Relaxed structures: Fm-3m Co2FeAl(100) on Fm-3m Cu(100)

2 cells of Co2FeAl(100) on 5 of Cu(100), with [010] along [01-3]; the film is strained by +0.0% and +0.0% in the plane and +0.0% along its normal. The learned potential PET-MAD placed the film on the substrate, for up to three pairs of terminations. DFT then relaxed up to 6 Å on each side of the interface, with the rest of the substrate held and the rest of the film rigid, and the same atoms of each slab alone.

The interface (10 Al, 20 Co, 35 Cu and 10 Fe atoms), relaxed in r2SCAN+rVV10:
75
Lattice="2.5239 5.0479 0 -5.0479 2.5239 0 0 0 38.4" pbc="T T F"
Cu -2.524 2.523 6.56
Cu 0 2.523 6.56
Cu -2.524 5.047 6.56
Cu 0 5.047 6.56
Cu -2.524 7.57 6.56
Cu -1.263 1.261 8.278
Cu -3.787 3.784 8.278
Cu -1.263 3.784 8.278
Cu 1.261 3.784 8.278
Cu -1.263 6.308 8.278
Cu 0.001 0.001 10.056
Cu -2.523 2.525 10.056
Cu 0.001 2.525 10.056
Cu -2.523 5.049 10.056
Cu 0.001 5.049 10.056
Cu -1.262 1.262 11.809
Cu -3.786 3.786 11.809
Cu -1.262 3.786 11.809
Cu 1.262 3.786 11.809
Cu -1.262 6.31 11.809
Cu 0.001 0 13.61
Cu -2.528 2.538 13.579
Cu -0.015 2.52 13.581
Cu 0.004 5.032 13.58
Cu -2.509 5.052 13.579
Cu -1.31 1.278 15.344
Cu 1.247 3.739 15.346
Cu -3.766 3.832 15.345
Cu -1.216 6.291 15.347
Cu -1.264 3.787 15.401
Cu 0.002 0.004 16.923
Cu -0.11 2.432 17.187
Cu -2.618 2.631 17.198
Cu 0.096 4.931 17.198
Cu -2.411 5.146 17.209
Al 1.243 2.497 19.199
Fe -1.276 3.763 19.208
Al -0.023 6.292 19.199
Fe 2.5 5.025 19.287
Co -0.646 1.879 20.589
Co -3.166 3.128 20.588
Co 0.603 4.399 20.588
Co -1.917 5.648 20.587
Fe 1.242 2.502 22.054
Al -1.282 3.764 22.055
Al 2.505 5.025 22.055
Fe -0.02 6.287 22.054
Co -0.65 1.871 23.448
Co -3.174 3.132 23.448
Co 0.611 4.395 23.448
Co -1.913 5.656 23.448
Al 1.242 2.502 24.869
Fe -1.282 3.764 24.869
Fe 2.504 5.026 24.869
Al -0.02 6.288 24.869
Co -0.651 1.871 26.28
Co -3.175 3.133 26.28
Co 0.611 4.395 26.28
Co -1.913 5.657 26.28
Fe 1.242 2.502 27.691
Al -1.282 3.764 27.691
Al 2.504 5.026 27.691
Fe -0.02 6.288 27.691
Co -0.651 1.871 29.102
Co -3.175 3.133 29.102
Co 0.611 4.395 29.102
Co -1.913 5.657 29.102
Al 1.242 2.502 30.512
Fe -1.282 3.764 30.512
Fe 2.504 5.026 30.512
Al -0.02 6.288 30.512
Co -0.651 1.871 31.923
Co -3.175 3.133 31.923
Co 0.611 4.395 31.923
Co -1.913 5.657 31.923

The strained slab of Fm-3m Co2FeAl(100) alone (10 Al, 20 Co and 10 Fe atoms), relaxed in r2SCAN+rVV10:
40
Lattice="2.5239 5.0479 0 -5.0479 2.5239 0 0 0 25.92" pbc="T T F"
Al 1.243 2.502 6.586
Al -0.019 6.288 6.586
Fe -1.281 3.764 6.68
Fe 2.505 5.026 6.68
Co -0.65 1.871 7.947
Co -3.174 3.133 7.947
Co 0.612 4.395 7.947
Co -1.912 5.657 7.947
Al -1.281 3.764 9.437
Al 2.505 5.026 9.437
Fe 1.243 2.502 9.451
Fe -0.019 6.288 9.451
Co -0.65 1.871 10.829
Co -3.174 3.133 10.829
Co 0.612 4.395 10.829
Co -1.912 5.657 10.829
Al 1.243 2.502 12.255
Fe -1.281 3.764 12.255
Fe 2.505 5.026 12.255
Al -0.019 6.288 12.255
Co -0.65 1.871 13.666
Co -3.174 3.133 13.666
Co 0.612 4.395 13.666
Co -1.912 5.657 13.666
Fe 1.243 2.502 15.076
Al -1.281 3.764 15.076
Al 2.505 5.026 15.076
Fe -0.019 6.288 15.076
Co -0.65 1.871 16.487
Co -3.174 3.133 16.487
Co 0.612 4.395 16.487
Co -1.912 5.657 16.487
Al 1.243 2.502 17.898
Fe -1.281 3.764 17.898
Fe 2.505 5.026 17.898
Al -0.019 6.288 17.898
Co -0.65 1.871 19.309
Co -3.174 3.133 19.309
Co 0.612 4.395 19.309
Co -1.912 5.657 19.309

The strained slab of Fm-3m Co2FeAl(100) alone (10 Al, 20 Co and 10 Fe atoms), relaxed in r2SCAN+rVV10:
40
Lattice="2.5239 5.0479 0 -5.0479 2.5239 0 0 0 25.92" pbc="T T F"
Co -0.787 0.742 6.493
Co -3.311 2.004 6.493
Co 0.475 3.266 6.493
Co -2.049 4.528 6.493
Al -1.418 2.635 8.004
Fe -3.942 3.897 8.049
Fe -0.156 5.159 8.049
Al -2.68 6.421 8.004
Co -0.787 0.742 9.419
Co -3.311 2.004 9.419
Co 0.475 3.266 9.419
Co -2.049 4.528 9.419
Fe -1.418 2.635 10.85
Fe -2.68 6.421 10.85
Al -3.942 3.897 10.86
Al -0.156 5.159 10.86
Co -0.787 0.742 12.255
Co -3.311 2.004 12.255
Co 0.475 3.266 12.255
Co -2.049 4.528 12.255
Al -1.418 2.635 13.666
Fe -3.942 3.897 13.666
Fe -0.156 5.159 13.666
Al -2.68 6.421 13.666
Co -0.787 0.742 15.076
Co -3.311 2.004 15.076
Co 0.475 3.266 15.076
Co -2.049 4.528 15.076
Fe -1.418 2.635 16.487
Al -3.942 3.897 16.487
Al -0.156 5.159 16.487
Fe -2.68 6.421 16.487
Co -0.787 0.742 17.898
Co -3.311 2.004 17.898
Co 0.475 3.266 17.898
Co -2.049 4.528 17.898
Al -1.418 2.635 19.309
Fe -3.942 3.897 19.309
Fe -0.156 5.159 19.309
Al -2.68 6.421 19.309
